Relaxed crystal structures

Sr20Ta8O39 (P1), relaxed in r2SCAN:
{"group": "P1", "cell": {"a": 5.878, "b": 5.923, "c": 33.305, "alpha": 93.41, "beta": 90.06, "gamma": 119.64}, "sites": [["Sr", "1a", 0, 0, 0], ["Sr", "1a", -0.0397, -0.074, 0.808], ["Sr", "1a", 0.1015, 0.197, 0.236], ["Sr", "1a", 0.1364, 0.2246, 0.3411], ["Sr", "1a", 0.1957, 0.3756, 0.4499], ["Sr", "1a", 0.2103, 0.4154, 0.6468], ["Sr", "1a", 0.3056, 0.5806, 0.757], ["Sr", "1a", 0.31, 0.6119, 0.8674], ["Sr", "1a", 0.3389, 0.6857, 0.0691], ["Sr", "1a", 0.4428, 0.8846, 0.284], ["Sr", "1a", 0.4484, 0.8537, 0.1791], ["Sr", "1a", 0.5263, 0.0492, 0.5239], ["Sr", "1a", 0.5638, 0.0805, 0.6289], ["Sr", "1a", 0.6189, 0.2435, 0.7384], ["Sr", "1a", 0.6548, 0.3077, 0.9417], ["Sr", "1a", 0.6913, 0.3488, 0.0515], ["Sr", "1a", 0.7605, 0.5188, 0.1614], ["Sr", "1a", 0.786, 0.5579, 0.3581], ["Sr", "1a", 0.8734, 0.7376, 0.572], ["Sr", "1a", 0.8793, 0.7094, 0.467], ["Ta", "1a", -0.0155, -0.042, 0.904], ["Ta", "1a", 0.1286, 0.1046, 0.116], ["Ta", "1a", 0.2028, 0.3926, 0.5482], ["Ta", "1a", 0.3288, 0.6521, 0.9714], ["Ta", "1a", 0.5683, -0.0329, 0.404], ["Ta", "1a", 0.6352, 0.2698, 0.8366], ["Ta", "1a", 0.7759, 0.5416, 0.2599], ["Ta", "1a", 0.9928, 0.8297, 0.692], ["O", "1a", 0.0086, 0.1892, 0.0698], ["O", "1a", 0.0249, 0.5754, 0.0048], ["O", "1a", 0.085, 0.7502, 0.2259], ["O", "1a", 0.1022, 0.6006, 0.5158], ["O", "1a", 0.2043, 0.8499, 0.9371], ["O", "1a", 0.1125, 0.3071, 0.9373], ["O", "1a", 0.2064, 0.2029, 0.7105], ["O", "1a", 0.3031, 0.1828, 0.5821], ["O", "1a", 0.3263, 0.8314, 0.6916], ["O", "1a", 0.3155, 0.1554, 0.872], ["O", "1a", 0.3699, 0.893, 0.4505], ["O", "1a", 0.3493, 0.4811, 0.1319], ["O", "1a", 0.4151, 0.5904, 0.3884], ["O", "1a", 0.435, 0.709, 0.583], ["O", "1a", 0.4443, 0.0417, 0.3575], ["O", "1a", 0.4084, 0.9574, 0.8], ["O", "1a", 0.5179, 0.4731, 0.8071], ["O", "1a", 0.4681, 0.3348, 0.2923], ["O", "1a", 0.4597, 0.1014, 0.1161], ["O", "1a", 0.5016, 0.4643, 0.5113], ["O", "1a", 0.5449, -0.0257, 0.0061], ["O", "1a", 0.4408, 0.4594, 0.006], ["O", "1a", 0.5468, 0.6081, 0.2241], ["O", "1a", 0.6536, 0.7614, 0.9367], ["O", "1a", 0.6906, 0.2244, 0.2251], ["O", "1a", 0.7919, 0.3435, 0.4197], ["O", "1a", 0.7856, 0.7468, 0.7379], ["O", "1a", 0.8362, 0.4528, 0.6762], ["O", "1a", 0.7667, 0.0687, 0.8697], ["O", "1a", 0.8583, 0.6083, 0.8715], ["O", "1a", 0.8567, 0.8591, 0.2955], ["O", "1a", 0.884, 0.9155, 0.6452], ["O", "1a", 0.9077, 0.3265, 0.5839], ["O", "1a", 0.9025, -0.0334, 0.404], ["O", "1a", 0.9311, 0.3521, 0.8], ["O", "1a", 0.9338, 0.0209, 0.1628], ["O", "1a", 0.9661, 0.0758, 0.5124], ["O", "1a", 0.9686, 0.7305, 0.098], ["O", "1a", 1.0035, 0.47, 0.2967]]}

K9Ta10O30 (P-1), relaxed in r2SCAN:
{"group": "P-1", "cell": {"a": 8.909, "b": 8.909, "c": 8.909, "alpha": 90, "beta": 113.58, "gamma": 101.55}, "sites": [["K", "1a", 0, 0, 0], ["K", "2i", -0.0001, 0.8007, 0.6005], ["K", "2i", 0.0007, 0.4, 0.7996], ["K", "2i", 0.5001, 0.101, 0.2003], ["K", "2i", 0.4997, 0.7002, 0.399], ["Ta", "2i", 0.2488, 0.9502, 0.3996], ["Ta", "2i", 0.2505, 0.7484, 0.9986], ["Ta", "2i", 0.2525, 0.3526, 0.1987], ["Ta", "2i", 0.2515, 0.5491, 0.6028], ["Ta", "2i", 0.2538, 0.1536, 0.8032], ["O", "1f", 0.5, 0, 0.5], ["O", "1g", 0, 0.5, 0.5], ["O", "2i", 0.0003, 0.1, 0.7001], ["O", "2i", 0, 0.7001, 0.9], ["O", "2i", 0.2477, 0.2476, 0.0001], ["O", "2i", 0.2476, 0.3483, 0.697], ["O", "2i", 0.2474, 0.5506, 0.1009], ["O", "2i", 0.2476, 0.6514, 0.7979], ["O", "2i", 0.2501, 0.0498, 0.6003], ["O", "2i", 0.25, 0.1502, 0.3001], ["O", "2i", 0.2497, 0.4499, 0.3998], ["O", "2i", 0.2499, 0.7496, 0.4998], ["O", "2i", 0.2499, 0.85, 0.1998], ["O", "2i", 0.2499, 0.95, 0.9], ["O", "2i", 0.5, 0.3992, 0.3032], ["O", "2i", 0.4998, 0.8031, 0.1008]]}
